Relaxed structures from a DFT study of the gas-phase ligand exchange Ga(CH3)3 + SiH2I2 → Ga(CH3)2I + SiH2ICH3

They can include metastable forms and fragments. Learned potentials proposed many of the starting structures.

The products' complex (3 C, 1 Ga, 11 H, 2 I and 1 Si atoms, singlet), relaxed in ωB97X-D3(BJ):
18
pbc="F F F"
Ga -0.229 0.854 -1.241
C -1.408 2.314 -1.809
H -1.312 2.464 -2.897
H -1.151 3.261 -1.309
H -2.459 2.07 -1.594
C 0.86 -2.089 1.555
H 0.972 -2.035 0.463
H 1.648 -1.488 2.034
H 0.981 -3.139 1.866
C 1.714 0.876 -0.972
H 2.038 1.809 -0.486
H 2.221 0.8 -1.948
H 2.043 0.027 -0.356
I -1.034 0.903 1.535
Si -0.818 -1.494 2.065
H -1 -1.521 3.536
H -1.946 -2.169 1.395
I -1.119 -1.442 -1.838
